Relaxed structures from a DFT study of interstitial B inside the layer in free-standing monolayer 2H-WS2

They can include metastable forms and reference structures, such as a clean host or a free molecule. Learned potentials proposed many of the starting structures, and made any amorphous part.

A slab (BS72W36, net moment 1 μB), relaxed in HSE06:
109
Lattice="18.9535 0 0 -9.4768 16.4142 0 0 0 19" pbc="T T F"
S 7.272 15.864 7.335
S 15.781 1.925 8.441
S 4.644 15.464 8.441
S 0.02 1.791 8.504
S 3.164 1.815 8.523
S 6.315 1.821 8.522
S 9.464 1.826 8.509
S 12.613 1.837 8.473
S -1.568 4.58 8.485
S 1.587 4.554 8.508
S 4.741 4.556 8.518
S 7.895 4.561 8.518
S 11.048 4.569 8.509
S 14.205 4.587 8.491
S -3.159 7.306 8.508
S 0.004 7.299 8.508
S 3.163 7.293 8.512
S 6.323 7.295 8.518
S 9.477 7.299 8.522
S 12.632 7.305 8.516
S -4.739 10.035 8.524
S -1.582 10.032 8.515
S 1.578 10.026 8.508
S 4.747 10.027 8.508
S 7.908 10.031 8.523
S 11.06 10.036 8.529
S 3.147 12.747 8.485
S -6.317 12.766 8.538
S -3.162 12.765 8.524
S -0.009 12.761 8.508
S 6.356 12.766 8.504
S 9.492 12.774 8.528
S -7.896 15.486 8.528
S -4.741 15.497 8.529
S -1.59 15.5 8.516
S 1.55 15.497 8.491
B 8.129 15.369 8.688
W 6.339 16.402 9.873
W 12.62 0.006 10.027
W -1.571 2.74 10.02
W 14.202 2.747 10.027
W 4.739 13.669 10.02
W 6.318 -0.001 10.082
W 9.472 0 10.066
W 1.58 2.733 10.07
W 4.739 2.734 10.08
W 7.895 2.736 10.076
W 11.053 2.738 10.057
W -3.155 5.474 10.053
W 0.004 5.471 10.06
W 3.16 5.47 10.071
W 6.318 5.471 10.077
W 9.475 5.473 10.076
W 12.633 5.476 10.066
W -4.736 8.207 10.075
W -1.576 8.206 10.069
W 1.582 8.206 10.068
W 4.74 8.207 10.071
W 7.899 8.208 10.08
W 11.057 8.208 10.082
W -6.313 10.94 10.09
W -3.155 10.941 10.081
W 0.002 10.941 10.069
W 3.161 10.94 10.06
W 6.321 10.944 10.07
W 9.482 10.944 10.089
W -7.892 13.676 10.102
W -4.733 13.676 10.09
W -1.578 13.677 10.075
W 1.579 13.675 10.053
W 7.925 13.666 10.098
W -9.452 16.396 10.098
W -6.316 16.409 10.089
S 15.798 1.769 11.517
S 4.787 15.527 11.517
S -0.018 1.837 11.619
S 3.155 1.827 11.637
S 6.319 1.825 11.638
S 9.483 1.823 11.625
S 12.647 1.817 11.598
S -1.582 4.544 11.603
S 14.222 4.548 11.607
S 1.576 4.559 11.625
S 4.736 4.561 11.634
S 7.898 4.559 11.635
S 11.06 4.554 11.625
S -3.153 7.286 11.624
S 0.002 7.29 11.625
S 3.159 7.295 11.628
S 6.315 7.296 11.634
S 9.477 7.293 11.638
S 12.64 7.29 11.634
S -4.73 10.024 11.641
S -1.572 10.026 11.632
S 1.585 10.032 11.625
S 4.737 10.034 11.625
S 7.892 10.033 11.637
S 11.059 10.026 11.646
S -3.149 12.763 11.641
S 0.011 12.767 11.624
S 3.171 12.776 11.603
S 6.297 12.776 11.619
S -4.733 15.503 11.646
S -1.573 15.502 11.634
S 1.593 15.503 11.607
S 7.85 15.53 11.576
S -6.307 12.761 11.652
S 9.487 12.76 11.665
S -7.887 15.497 11.665

A slab (BS72W36, charge +1), relaxed in HSE06:
109
Lattice="18.9535 0 0 -9.4768 16.4142 0 0 0 19" pbc="T T F"
S -7.482 15.296 7.568
S 0.044 1.776 8.102
S 6.354 1.832 8.148
S 3.202 1.867 8.096
S 1.579 4.566 8.145
S 4.756 4.575 8.138
S 3.16 7.303 8.147
S 6.321 7.3 8.148
S 9.477 7.29 8.147
S -4.719 10.012 8.132
S 7.88 10.035 8.138
S 11.052 10.022 8.115
S -6.264 12.718 8.082
S -3.117 12.754 8.132
S 9.43 12.787 8.114
S -4.625 15.501 8.103
S 9.494 1.823 8.19
S 12.635 1.817 8.22
S 15.769 1.799 8.245
S -1.591 4.527 8.179
S 14.207 4.542 8.187
S 7.911 4.56 8.162
S 11.06 4.551 8.18
S -3.157 7.282 8.157
S -0.001 7.286 8.155
S 12.638 7.283 8.152
S -1.566 10.023 8.155
S 1.581 10.034 8.167
S 4.728 10.039 8.161
S 0.018 12.768 8.179
S 3.158 12.778 8.2
S 6.292 12.785 8.192
S -1.541 15.503 8.171
S 1.588 15.506 8.21
S 4.726 15.514 8.243
B 0.962 0.039 8.315
S 7.845 15.543 8.293
W -7.874 13.703 9.574
W -6.299 16.393 9.574
W 6.34 0.005 9.707
W 1.594 2.739 9.699
W 4.756 2.742 9.686
W 7.904 2.743 9.729
W 0 5.461 9.713
W 3.168 5.474 9.697
W 6.325 5.477 9.71
W 9.479 5.479 9.723
W 12.632 5.478 9.733
W 15.788 5.471 9.728
W -4.738 8.206 9.706
W -1.579 8.2 9.714
W 1.579 8.201 9.714
W 4.74 8.207 9.71
W 7.901 8.214 9.703
W 11.056 8.214 9.696
W -6.314 10.938 9.666
W -3.154 10.938 9.7
W 0 10.936 9.727
W 3.155 10.937 9.736
W 6.312 10.939 9.719
W 9.479 10.954 9.67
W -4.718 13.674 9.657
W -1.573 13.674 9.724
W 7.885 13.672 9.748
W 9.478 0.003 9.755
W 12.618 0.002 9.79
W 15.747 0.003 9.839
W 11.052 2.743 9.76
W 14.203 2.745 9.779
W 17.369 2.725 9.77
W 1.575 13.675 9.76
W 4.724 13.676 9.777
W 18.78 0.094 9.968
S 3.173 1.774 11.2
S -4.75 10.043 11.25
S 11.056 10.052 11.235
S -6.341 12.792 11.181
S 9.547 12.784 11.209
S -7.869 15.484 11.184
S -4.77 15.504 11.205
S 6.308 1.829 11.27
S 9.463 1.834 11.31
S 12.616 1.84 11.338
S -1.586 4.572 11.29
S 1.601 4.56 11.253
S 4.741 4.556 11.258
S 7.895 4.573 11.281
S 11.049 4.583 11.299
S 14.209 4.59 11.308
S -3.163 7.304 11.275
S 0.001 7.285 11.272
S 3.164 7.288 11.265
S 6.325 7.302 11.266
S 9.48 7.315 11.266
S 12.629 7.318 11.271
S -1.589 10.024 11.273
S 1.574 10.014 11.285
S 4.742 10.017 11.281
S 7.919 10.042 11.254
S 3.144 12.743 11.319
S 6.319 12.731 11.304
S -3.178 12.766 11.255
S -0.016 12.752 11.298
S -1.595 15.496 11.291
S 1.554 15.494 11.331
S 15.783 1.863 11.358
S 0.027 1.957 11.38
S 7.801 15.401 11.432
S 4.686 15.483 11.369

A slab (BS72W36, net moment 1 μB), relaxed in HSE06:
109
Lattice="18.9535 0 0 -9.4768 16.4142 0 0 0 19" pbc="T T F"
S -7.734 15.408 7.846
S 6.313 1.827 7.939
S 9.457 1.831 7.938
S -1.605 4.615 7.925
S 7.877 4.57 7.943
S 11.03 4.574 7.942
S -3.165 7.309 7.942
S 9.458 7.308 7.943
S 12.62 7.309 7.938
S -4.721 10.019 7.928
S -1.562 10.022 7.935
S 1.59 10.025 7.946
S 11.051 10.034 7.939
S -6.265 12.721 7.928
S -3.124 12.747 7.924
S 0.017 12.757 7.935
S -4.673 15.48 7.928
S -1.56 15.493 7.929
S 1.565 15.501 7.943
S 4.678 15.497 7.925
S -0.035 1.786 8.048
S 3.154 1.813 7.962
S 12.597 1.835 7.955
S 15.727 1.863 7.993
S 1.562 4.537 7.971
S 4.721 4.556 7.957
S 14.186 4.588 7.955
S 0.004 7.291 7.955
S 3.156 7.287 7.956
S 6.307 7.301 7.951
S 4.744 10.037 7.956
S 7.892 10.048 7.957
S 3.165 12.765 7.956
S 6.329 12.793 7.971
S 9.484 12.776 7.962
S 7.913 15.55 8.047
W 9.468 0.002 9.496
W 1.576 2.716 9.525
W 4.738 2.725 9.509
W 7.883 2.742 9.499
W 11.02 2.749 9.502
W 14.143 2.778 9.522
W -3.178 5.509 9.516
W -0.023 5.476 9.523
W 3.144 5.465 9.519
W 6.304 5.475 9.508
W 9.455 5.484 9.501
W 12.606 5.496 9.502
W -4.744 8.214 9.496
W -1.579 8.212 9.504
W 1.582 8.208 9.51
W 4.734 8.21 9.513
W 7.887 8.217 9.508
W 11.044 8.216 9.499
W -6.294 10.917 9.491
W -3.14 10.932 9.49
W 0.01 10.938 9.499
W 3.16 10.94 9.51
W 9.486 10.949 9.509
W 6.316 10.958 9.519
W -7.814 13.64 9.499
W -4.691 13.651 9.487
W -1.56 13.668 9.49
W 1.576 13.676 9.504
W 4.723 13.696 9.523
W 7.913 13.691 9.525
W -9.142 16.22 9.528
W -6.243 16.361 9.499
W -3.124 16.407 9.491
W 3.118 16.412 9.516
W -1.654 2.904 9.56
W 6.136 16.395 9.56
B 17.583 0.794 9.899
S -0.026 1.777 11.074
S 3.173 1.792 11.063
S 6.322 1.815 11.059
S 9.452 1.828 11.059
S 12.574 1.838 11.071
S 15.662 1.9 11.115
S 1.565 4.546 11.077
S 4.731 4.552 11.067
S 7.883 4.565 11.061
S 11.028 4.576 11.06
S 14.172 4.606 11.071
S -1.611 4.662 11.138
S -3.173 7.328 11.066
S 0 7.308 11.068
S 3.155 7.294 11.072
S 6.312 7.299 11.068
S 9.465 7.305 11.061
S 12.62 7.315 11.059
S -4.72 10.025 11.055
S -1.57 10.031 11.059
S 1.581 10.03 11.066
S 4.738 10.035 11.072
S 7.9 10.041 11.067
S 11.066 10.032 11.059
S -6.253 12.717 11.054
S -3.127 12.748 11.052
S 0.005 12.758 11.059
S 3.148 12.76 11.068
S 6.322 12.786 11.077
S 9.511 12.77 11.063
S -4.663 15.472 11.054
S -1.565 15.49 11.055
S 1.545 15.499 11.067
S 4.635 15.479 11.138
S 7.926 15.547 11.073
S -7.689 15.382 11.154

A slab (BS72W36, net moment 1 μB), relaxed in HSE06:
109
Lattice="18.9535 0 0 -9.4768 16.4142 0 0 0 19" pbc="T T F"
S 4.529 15.382 7.846
S 3.219 1.837 7.927
S 6.34 1.827 7.938
S 9.471 1.814 7.939
S 12.621 1.791 7.936
S 15.819 1.774 7.926
S 0.13 1.899 7.884
S 14.228 4.544 7.921
S 1.621 4.604 7.927
S 4.765 4.575 7.937
S 7.91 4.563 7.935
S 11.063 4.551 7.93
S -1.55 4.66 7.861
S -3.161 7.306 7.929
S 0.012 7.326 7.931
S 3.173 7.313 7.938
S 6.328 7.304 7.935
S 9.481 7.298 7.928
S 12.638 7.292 7.925
S -4.741 10.029 7.93
S -1.591 10.03 7.938
S 1.56 10.024 7.942
S 4.728 10.031 7.938
S 7.893 10.04 7.93
S 11.055 10.034 7.925
S -0.033 12.747 7.945
S 3.094 12.716 7.944
S -6.309 12.759 7.929
S -3.165 12.757 7.937
S 6.282 12.77 7.935
S 9.47 12.785 7.921
S -7.796 15.478 7.861
S -4.706 15.498 7.931
S -1.595 15.489 7.942
S 1.503 15.471 7.944
S 7.867 15.548 7.926
B 17.164 0.791 9.096
W -1.507 2.902 9.439
W -9.296 16.393 9.439
W 6.325 0 9.501
W 4.773 2.748 9.495
W 7.91 2.741 9.498
W 11.055 2.724 9.489
W 14.217 2.714 9.475
W 1.65 2.776 9.476
W -3.138 5.475 9.475
W 0.017 5.507 9.482
W 3.187 5.495 9.495
W 6.338 5.483 9.496
W 9.489 5.474 9.489
W 12.648 5.464 9.479
W -1.581 8.211 9.493
W 1.584 8.213 9.501
W 4.749 8.215 9.498
W 7.906 8.216 9.489
W 11.059 8.208 9.484
W 14.211 8.207 9.486
W -3.17 10.936 9.497
W -0.02 10.93 9.506
W 3.133 10.916 9.506
W 6.307 10.948 9.488
W 12.633 10.939 9.486
W 9.477 10.957 9.479
W 1.53 13.65 9.51
W 4.654 13.639 9.5
W -7.883 13.695 9.475
W -4.736 13.675 9.493
W -1.6 13.667 9.506
W 7.88 13.691 9.475
W 5.982 16.22 9.472
W -6.278 16.411 9.482
W -0.036 16.405 9.506
W 3.083 16.36 9.5
S 3.197 1.833 11.043
S 12.638 1.812 11.037
S 15.827 1.786 10.953
S 0.066 1.861 11.006
S 14.231 4.536 11.027
S 1.607 4.587 11.043
S 11.072 4.555 11.04
S -3.165 7.29 11.042
S 9.486 7.3 11.045
S 12.637 7.286 11.041
S 7.902 10.046 11.04
S 11.049 10.036 11.041
S -6.325 12.764 11.041
S 6.309 12.774 11.037
S 9.465 12.792 11.027
S 7.881 15.549 10.954
S 6.336 1.83 11.059
S 9.48 1.826 11.058
S -1.555 4.614 11.074
S 4.763 4.573 11.054
S 7.916 4.569 11.053
S 0.004 7.309 11.054
S 3.173 7.308 11.059
S 6.335 7.306 11.053
S -4.75 10.024 11.051
S -1.598 10.02 11.061
S 1.56 10.017 11.068
S 4.742 10.032 11.058
S -0.036 12.745 11.073
S 3.104 12.719 11.071
S -3.177 12.755 11.061
S -7.838 15.495 11.074
S -4.724 15.499 11.054
S -1.601 15.492 11.068
S 1.511 15.478 11.071
S 4.574 15.407 11.154

A slab (BS72W36, charge -1), relaxed in HSE06:
109
Lattice="18.9535 0 0 -9.4768 16.4142 0 0 0 19" pbc="T T F"
S 0.059 2.005 7.618
S -7.711 15.462 7.619
S 3.191 1.842 7.94
S -3.155 7.288 7.947
S 0.007 7.296 7.948
S -4.742 10.037 7.947
S -3.154 12.772 7.948
S 6.334 1.83 7.958
S 9.492 1.823 7.978
S 12.655 1.805 8.008
S -1.57 4.532 7.958
S 14.223 4.531 7.971
S 1.6 4.572 7.955
S 4.752 4.57 7.958
S 7.907 4.565 7.97
S 11.064 4.553 7.973
S 3.167 7.307 7.964
S 6.325 7.308 7.978
S 9.475 7.304 7.973
S 12.635 7.294 7.958
S -1.575 10.033 7.952
S 1.587 10.038 7.975
S 4.741 10.044 7.999
S 7.891 10.056 8.007
S 11.036 10.051 7.971
S -6.336 12.788 7.958
S 0.01 12.769 7.975
S 3.172 12.774 8.02
S -4.717 15.514 7.955
S -1.565 15.504 7.964
S 1.593 15.498 7.999
S 15.813 1.754 8.052
S 6.326 12.796 8.076
S 9.425 12.817 8.052
S 4.768 15.495 8.076
B 0.669 0.386 8.226
S 7.988 15.555 8.301
W 6.328 0.005 9.515
W 9.475 0 9.538
W -1.514 2.709 9.531
W 1.548 2.728 9.492
W 4.752 2.743 9.509
W 7.904 2.739 9.527
W 11.064 2.737 9.542
W -3.15 5.466 9.509
W 0.009 5.471 9.503
W 3.168 5.478 9.515
W 6.324 5.476 9.527
W 9.485 5.476 9.528
W 12.645 5.472 9.521
W -4.733 8.21 9.505
W -1.577 8.204 9.505
W 1.577 8.205 9.52
W 4.738 8.206 9.538
W 7.902 8.213 9.542
W 11.062 8.215 9.521
W -3.16 10.946 9.505
W -0.005 10.939 9.524
W -6.318 10.953 9.509
W -7.887 13.748 9.53
W -4.734 13.686 9.503
W -1.582 13.677 9.52
W -6.34 16.39 9.492
W 14.229 2.734 9.562
W 3.149 10.936 9.557
W 6.305 10.934 9.582
W 9.482 10.955 9.562
W 1.569 13.673 9.557
W 4.716 13.665 9.623
W 3.145 16.407 9.582
W 7.865 13.657 9.699
W 6.283 16.396 9.7
W 9.412 16.377 10.12
S 3.153 1.82 11.039
S 6.315 1.826 11.076
S 9.474 1.828 11.092
S 12.634 1.838 11.117
S 15.817 1.879 11.146
S -1.567 4.559 11.061
S 1.588 4.552 11.053
S 4.74 4.556 11.076
S 7.904 4.563 11.084
S 11.066 4.57 11.086
S 14.228 4.577 11.086
S -3.154 7.294 11.061
S -0.005 7.286 11.067
S 3.151 7.288 11.083
S 6.321 7.291 11.092
S 9.491 7.298 11.086
S 12.648 7.302 11.07
S -4.737 10.035 11.061
S -1.592 10.024 11.068
S 1.558 10.015 11.092
S 4.718 10.005 11.117
S 7.909 10.021 11.117
S 11.078 10.033 11.086
S 3.114 12.741 11.139
S -6.312 12.777 11.061
S -3.169 12.766 11.067
S -0.025 12.756 11.092
S 9.535 12.758 11.146
S -4.741 15.514 11.053
S -1.59 15.499 11.083
S 1.547 15.498 11.117
S 0.026 1.983 11.236
S 6.265 12.702 11.194
S -7.747 15.445 11.235
S 4.656 15.488 11.194
S 7.677 15.375 11.382

A slab (BS72W36, net moment 1 μB), relaxed in HSE06:
109
Lattice="18.9535 0 0 -9.4768 16.4142 0 0 0 19" pbc="T T F"
S -7.475 15.218 7.592
S 0.118 1.691 7.981
S 3.204 1.858 8.081
S 1.557 4.575 8.149
S 4.747 4.573 8.138
S 7.882 10.028 8.143
S 11.057 10.012 8.134
S -6.252 12.694 8.089
S -3.114 12.747 8.144
S 9.436 12.768 8.107
S -4.622 15.491 8.099
B 1.027 0.118 8.165
S 6.353 1.829 8.15
S 9.496 1.824 8.201
S 12.641 1.828 8.241
S -1.601 4.525 8.227
S 14.21 4.546 8.236
S 7.91 4.559 8.172
S 11.063 4.552 8.205
S -3.16 7.28 8.193
S -0.012 7.287 8.18
S 3.152 7.304 8.152
S 6.318 7.297 8.155
S 9.478 7.286 8.166
S 12.64 7.279 8.184
S -4.717 10.004 8.157
S -1.568 10.019 8.175
S 1.577 10.035 8.174
S 4.727 10.037 8.162
S 0.018 12.767 8.185
S 3.157 12.78 8.196
S 6.293 12.785 8.18
S -1.538 15.5 8.175
S 1.592 15.51 8.216
S 4.731 15.528 8.243
S 15.791 1.837 8.285
S 7.851 15.547 8.259
W -7.865 13.678 9.572
W -6.296 16.384 9.561
W 6.339 -0.001 9.707
W 1.571 2.724 9.67
W 4.747 2.737 9.681
W 7.899 2.739 9.736
W -0.009 5.467 9.742
W 3.16 5.47 9.697
W 6.317 5.473 9.714
W 9.473 5.476 9.741
W -4.74 8.208 9.739
W -1.581 8.206 9.743
W 1.578 8.206 9.725
W 4.736 8.206 9.713
W 7.896 8.211 9.712
W 11.053 8.211 9.719
W -6.311 10.932 9.687
W -3.152 10.939 9.72
W 0.002 10.94 9.738
W 3.157 10.941 9.736
W 6.313 10.942 9.715
W 9.478 10.949 9.678
W -4.716 13.669 9.662
W -1.571 13.674 9.731
W 7.894 13.677 9.725
W 9.478 0.001 9.761
W 12.621 0.003 9.798
W 15.764 0.006 9.833
W 11.049 2.741 9.778
W 14.196 2.742 9.82
W -3.168 5.486 9.781
W 12.627 5.479 9.769
W 1.578 13.677 9.761
W 4.728 13.68 9.768
W 18.821 0.106 9.881
W 17.325 2.788 9.877
S -7.877 15.488 11.144
S 3.153 1.765 11.182
S -6.337 12.791 11.194
S 9.537 12.788 11.206
S -4.774 15.504 11.203
S 6.296 1.824 11.268
S 9.454 1.828 11.319
S 1.601 4.538 11.25
S 4.729 4.547 11.256
S 7.882 4.567 11.289
S 11.036 4.578 11.323
S 14.198 4.59 11.349
S -3.166 7.323 11.315
S 0.01 7.296 11.293
S 3.162 7.284 11.268
S 6.316 7.298 11.27
S 9.469 7.313 11.282
S 12.621 7.321 11.302
S -4.749 10.049 11.275
S -1.583 10.035 11.294
S 1.581 10.021 11.292
S 4.744 10.021 11.279
S 7.911 10.044 11.257
S 11.049 10.054 11.252
S 3.154 12.748 11.315
S 6.331 12.745 11.29
S -3.176 12.772 11.265
S -0.01 12.758 11.304
S -1.597 15.496 11.295
S 1.557 15.492 11.335
S 12.603 1.829 11.361
S 15.753 1.832 11.408
S 0.022 1.935 11.357
S -1.586 4.628 11.367
S 7.84 15.424 11.388
S 4.703 15.48 11.362

A slab (BS72W36, charge +1), relaxed in r2SCAN+rVV10:
109
Lattice="19.0199 0 0 -9.5099 16.4717 0 0 0 19" pbc="T T F"
S -7.516 15.354 7.555
S 0.046 1.783 8.107
S 3.215 1.873 8.1
S 1.585 4.582 8.149
S 4.773 4.592 8.141
S -4.736 10.046 8.137
S 7.909 10.07 8.143
S 11.091 10.056 8.12
S -6.286 12.76 8.086
S -3.129 12.798 8.136
S 9.466 12.832 8.118
S -4.642 15.556 8.107
S 6.377 1.839 8.15
S 9.528 1.83 8.193
S 12.68 1.824 8.223
S 15.826 1.807 8.247
S -1.595 4.542 8.184
S 7.939 4.577 8.165
S 11.099 4.567 8.183
S 14.258 4.558 8.191
S -3.167 7.307 8.161
S -0.001 7.311 8.159
S 3.171 7.329 8.152
S 6.343 7.325 8.153
S 9.511 7.316 8.152
S 12.683 7.308 8.156
S -1.571 10.057 8.159
S 1.587 10.068 8.171
S 4.745 10.073 8.166
S 0.018 12.812 8.182
S 3.169 12.822 8.203
S 6.315 12.828 8.196
S -1.546 15.557 8.173
S 1.594 15.56 8.213
S 4.743 15.568 8.245
B 0.957 0.024 8.321
S 7.871 15.591 8.294
W -7.901 13.75 9.583
W -6.323 16.45 9.58
W 6.363 0.005 9.714
W 1.6 2.75 9.708
W 4.774 2.753 9.694
W 7.933 2.752 9.736
W 0 5.48 9.723
W 3.18 5.493 9.706
W 6.348 5.496 9.718
W 9.512 5.498 9.732
W 12.677 5.496 9.742
W 15.844 5.49 9.737
W -4.754 8.234 9.715
W -1.584 8.228 9.723
W 1.585 8.229 9.723
W 4.758 8.235 9.719
W 7.929 8.242 9.712
W 11.095 8.242 9.705
W -6.336 10.974 9.675
W -3.165 10.976 9.708
W 0 10.975 9.736
W 3.167 10.975 9.745
W 6.335 10.976 9.728
W 9.513 10.991 9.68
W -4.736 13.721 9.665
W -1.579 13.722 9.731
W 9.512 0.003 9.762
W 12.662 0.002 9.797
W 15.804 0.002 9.846
W 17.431 2.735 9.778
W 11.092 2.753 9.767
W 14.253 2.754 9.786
W 1.581 13.723 9.768
W 4.74 13.723 9.785
W 7.912 13.719 9.757
W 18.84 0.095 9.974
S 3.184 1.78 11.211
S 11.095 10.086 11.249
S -6.362 12.836 11.195
S 9.58 12.828 11.223
S -7.902 15.54 11.192
S -4.787 15.559 11.217
S 6.331 1.835 11.282
S 9.497 1.84 11.321
S -1.591 4.588 11.304
S 1.607 4.576 11.267
S 4.758 4.571 11.271
S 7.923 4.588 11.294
S 11.088 4.598 11.312
S 14.259 4.605 11.321
S -3.174 7.329 11.289
S 0.001 7.311 11.285
S 3.176 7.314 11.279
S 6.348 7.327 11.28
S 9.514 7.34 11.28
S 12.674 7.342 11.285
S 1.58 10.049 11.299
S -4.766 10.077 11.264
S -1.595 10.059 11.286
S 4.759 10.052 11.295
S 7.947 10.077 11.268
S -3.19 12.811 11.267
S -0.016 12.798 11.31
S 3.156 12.788 11.332
S 6.341 12.775 11.318
S 1.56 15.549 11.343
S -1.6 15.55 11.303
S 12.661 1.846 11.35
S 15.839 1.867 11.371
S 0.029 1.959 11.391
S 4.703 15.538 11.38
S 7.83 15.457 11.445

A slab (BS72W36, charge +1), relaxed in rev-vdW-DF2:
109
Lattice="19.0394 0 0 -9.5197 16.4886 0 0 0 19" pbc="T T F"
S -7.356 15.244 7.456
S 3.149 1.877 8.238
S -6.252 12.715 8.243
S 9.475 12.829 8.236
S -4.614 15.554 8.243
S 6.374 1.843 8.28
S 9.536 1.839 8.339
S 1.558 4.607 8.315
S 4.757 4.605 8.285
S 7.942 4.589 8.312
S 11.112 4.583 8.348
S -0.012 7.336 8.344
S 3.161 7.345 8.313
S 6.342 7.337 8.302
S 9.522 7.325 8.312
S 12.701 7.319 8.34
S -4.729 10.045 8.32
S -1.573 10.069 8.342
S 1.583 10.085 8.337
S 4.744 10.088 8.313
S 7.916 10.074 8.285
S 11.116 10.055 8.281
S -3.118 12.799 8.297
S 0.019 12.826 8.342
S 3.167 12.84 8.344
S 6.315 12.845 8.315
S -1.539 15.57 8.32
S 12.692 1.846 8.374
S -0.066 1.876 8.355
S 15.839 1.854 8.394
S -1.613 4.593 8.369
S 14.273 4.584 8.375
S -3.173 7.324 8.357
S 1.595 15.584 8.357
S 4.741 15.599 8.368
S 7.869 15.617 8.355
B -8.469 15.89 8.508
W -7.896 13.766 9.698
W -6.344 16.453 9.7
W 4.757 2.749 9.829
W 9.523 11.003 9.829
W -4.73 13.728 9.826
W 6.373 0.011 9.864
W 9.522 0.01 9.921
W 12.678 0.013 9.949
W 1.571 2.763 9.873
W 7.929 2.758 9.888
W 11.097 2.761 9.934
W -0.009 5.509 9.923
W 3.171 5.504 9.875
W 6.343 5.502 9.875
W 9.513 5.506 9.902
W 12.682 5.507 9.935
W 15.853 5.512 9.949
W -4.762 8.246 9.921
W -1.588 8.25 9.929
W 1.586 8.251 9.909
W 4.759 8.251 9.884
W 7.932 8.253 9.875
W 11.101 8.251 9.888
W -3.165 10.992 9.903
W 0.004 10.997 9.92
W 3.173 10.999 9.909
W 6.344 10.999 9.875
W 12.702 10.972 9.864
W -1.576 13.742 9.902
W 1.587 13.748 9.929
W 4.75 13.751 9.922
W 7.919 13.755 9.872
W 15.831 0.013 9.964
W 18.92 0.076 10.005
W 14.261 2.765 9.964
W 17.43 2.781 9.964
S -7.893 15.555 11.347
S 3.176 1.759 11.353
S 6.317 1.842 11.437
S 4.753 4.562 11.433
S 7.951 10.1 11.433
S 11.088 10.106 11.438
S -6.375 12.864 11.365
S 9.59 12.868 11.352
S -4.803 15.585 11.366
S 9.493 1.847 11.493
S 12.666 1.845 11.529
S 15.847 1.849 11.544
S 0.023 1.918 11.539
S -1.591 4.618 11.526
S 1.607 4.582 11.463
S 7.915 4.59 11.465
S 11.082 4.6 11.502
S 14.26 4.606 11.529
S 0.009 7.339 11.499
S 3.184 7.326 11.465
S 6.348 7.334 11.454
S 9.508 7.348 11.466
S -3.181 7.351 11.513
S 12.672 7.353 11.493
S -4.771 10.097 11.476
S -1.589 10.088 11.496
S 1.594 10.078 11.49
S 4.773 10.077 11.465
S -3.19 12.84 11.459
S -0.006 12.83 11.496
S 3.174 12.821 11.498
S 6.361 12.816 11.462
S 7.877 15.519 11.538
S -1.605 15.581 11.476
S 1.568 15.577 11.513
S 4.731 15.567 11.526

A slab (BS72W36, net moment 1 μB), relaxed in rev-vdW-DF2:
109
Lattice="19.0394 0 0 -9.5197 16.4886 0 0 0 19" pbc="T T F"
S 0.044 2.008 7.622
S -7.758 15.521 7.62
S 6.373 1.842 7.921
S 9.538 1.834 7.944
S 3.224 1.861 7.897
S -1.586 4.556 7.935
S 1.609 4.602 7.916
S 4.782 4.598 7.921
S 7.949 4.589 7.937
S 11.116 4.577 7.945
S 14.284 4.556 7.948
S -3.173 7.321 7.927
S 0.002 7.327 7.92
S 3.182 7.341 7.93
S 6.358 7.343 7.944
S 9.522 7.338 7.945
S 12.692 7.327 7.935
S -4.767 10.08 7.926
S -1.586 10.076 7.926
S 1.59 10.082 7.941
S 11.088 10.092 7.947
S -6.367 12.837 7.934
S -3.173 12.827 7.92
S 0.006 12.825 7.941
S -4.729 15.581 7.916
S -1.571 15.574 7.93
S 12.71 1.819 7.975
S 15.878 1.774 8.021
S 4.762 10.088 7.962
S 7.93 10.098 7.974
S 3.182 12.83 7.98
S 6.351 12.847 8.031
S 9.476 12.864 8.02
S 1.597 15.569 7.962
S 4.781 15.566 8.032
B 0.672 0.387 8.198
S 8.001 15.612 8.244
W 3.169 0.003 9.461
W 6.359 0.008 9.496
W 9.518 0.001 9.521
W -1.539 2.73 9.53
W 1.587 2.743 9.462
W 4.783 2.761 9.49
W 7.945 2.755 9.51
W 11.114 2.751 9.53
W -3.168 5.49 9.506
W 0.007 5.492 9.492
W 3.187 5.503 9.496
W 6.358 5.503 9.51
W 9.529 5.502 9.517
W 12.701 5.497 9.516
W -4.757 8.246 9.502
W -1.586 8.241 9.498
W 1.584 8.241 9.505
W 4.76 8.243 9.52
W 7.939 8.249 9.529
W 11.112 8.251 9.516
W -6.349 11 9.506
W -3.176 10.995 9.497
W -0.007 10.989 9.511
W 3.163 10.985 9.537
W -4.76 13.748 9.492
W -1.591 13.74 9.505
W 1.575 13.736 9.538
W -7.926 13.79 9.528
W 14.288 2.747 9.553
W 6.334 10.981 9.562
W 9.523 11.001 9.552
W 4.736 13.727 9.596
W 3.157 16.483 9.562
W 7.902 13.712 9.666
W 6.306 16.475 9.667
W 9.432 16.441 10.086
S 3.18 1.836 11.038
S -4.76 15.592 11.05
S 6.35 1.837 11.076
S 9.518 1.836 11.095
S 12.686 1.843 11.123
S -1.576 4.585 11.078
S 1.604 4.571 11.05
S 4.767 4.581 11.076
S 7.94 4.584 11.088
S 11.114 4.59 11.096
S 14.289 4.597 11.099
S -3.169 7.328 11.075
S -0.002 7.318 11.073
S 3.167 7.32 11.083
S 6.349 7.324 11.095
S 9.532 7.33 11.096
S 12.703 7.334 11.085
S -4.758 10.081 11.075
S -1.597 10.07 11.076
S 1.567 10.06 11.093
S 4.739 10.05 11.116
S 7.939 10.065 11.122
S 11.125 10.076 11.099
S -6.337 12.832 11.077
S -3.183 12.828 11.073
S -0.024 12.815 11.093
S 3.13 12.799 11.135
S -1.597 15.572 11.083
S 1.553 15.567 11.117
S 15.88 1.88 11.151
S 0.036 1.979 11.217
S 6.292 12.761 11.184
S 9.569 12.812 11.15
S -7.79 15.532 11.215
S 4.677 15.557 11.185
S 7.706 15.44 11.38
